Relaxed structures: Pm-3m RbCaF3(110) on F-43m CdSe(110)

1 cell of RbCaF3(110) on 1 of CdSe(110), with [001] along [1-10]; the film is strained by −2.6% and −2.6% in the plane and +2.3% along its normal. The learned potential PET-MAD placed the film on the substrate, for up to three pairs of terminations. DFT then relaxed up to 6 Å on each side of the interface, with the rest of the substrate held and the rest of the film rigid, and the same atoms of each slab alone.

The interface (6 Ca, 11 Cd, 18 F, 6 Rb and 11 Se atoms), relaxed in r2SCAN+rVV10:
52
Lattice="4.3211 0 0 0 6.1109 0 0 0 56" pbc="T T F"
Se 2.166 1.693 7.204
Cd 0.005 0.479 7.936
Cd 2.165 3.071 9.429
Se 0.004 4.598 9.598
Se 2.165 1.574 11.666
Cd 0.005 0.041 11.755
Cd 2.161 3.055 13.861
Se 0 4.583 13.861
Cd 0 0 16.021
Se 2.161 1.528 16.021
Cd 2.161 3.055 18.182
Se 0 4.583 18.182
Cd 0 0 20.342
Se 2.161 1.528 20.342
Cd 2.161 3.055 22.503
Se 0 4.583 22.503
Cd 0 0.03 24.625
Se 2.16 1.552 24.687
Se 4.313 4.574 26.762
Cd 2.15 3.047 26.889
Cd 0.065 0.197 28.69
Se 2.203 1.675 29.13
F 0.338 5.039 30.516
Ca 0.475 3.138 31.653
F 2.634 3.15 32.087
Rb 2.577 6.026 32.056
F 0.443 1.437 33.127
F 0.472 4.489 33.449
Ca 0.452 0.065 34.905
Rb 2.623 3.12 34.93
F 2.613 0.111 34.963
F 0.453 1.602 36.501
F 0.453 4.657 36.501
Rb 2.614 0.074 38.106
Ca 0.453 3.13 38.106
F 2.614 3.13 38.106
F 0.453 1.602 39.71
F 0.453 4.657 39.71
Ca 0.453 0.074 41.315
F 2.614 0.074 41.315
Rb 2.614 3.13 41.315
F 0.453 1.602 42.919
F 0.453 4.657 42.919
Rb 2.615 0.044 44.458
Ca 0.456 3.122 44.538
F 2.616 3.154 44.511
F 0.452 1.377 45.929
F 0.453 4.575 46.245
Rb 2.615 3.086 47.581
Ca 0.458 0.161 47.751
F 2.618 5.852 47.95
F 0.452 2.039 48.774

The strained slab of Pm-3m RbCaF3(110) alone (6 Ca, 18 F and 6 Rb atoms), relaxed in r2SCAN+rVV10:
30
Lattice="4.3211 0 0 0 6.1109 0 0 0 32" pbc="T T F"
F 0.453 5.11 6.968
F 2.614 2.834 7.806
Ca 0.453 3.228 7.97
Rb 2.613 0.041 8.124
F 0.453 1.524 9.469
F 0.452 4.429 9.805
Ca 0.452 0.073 11.172
F 2.612 0.102 11.209
Rb 2.613 3.106 11.272
F 0.451 1.609 12.791
F 0.451 4.664 12.791
Rb 2.612 0.081 14.396
Ca 0.451 3.136 14.396
F 2.612 3.136 14.396
F 0.451 1.609 16
F 0.451 4.664 16
Ca 0.451 0.081 17.605
F 2.612 0.081 17.605
Rb 2.612 3.136 17.605
F 0.451 1.609 19.21
F 0.451 4.664 19.21
Rb 2.613 0.051 20.748
Ca 0.454 3.129 20.828
F 2.614 3.16 20.802
F 0.45 1.384 22.219
F 0.451 4.582 22.535
Rb 2.612 3.092 23.872
Ca 0.456 0.167 24.041
F 2.615 5.858 24.241
F 0.45 2.046 25.064
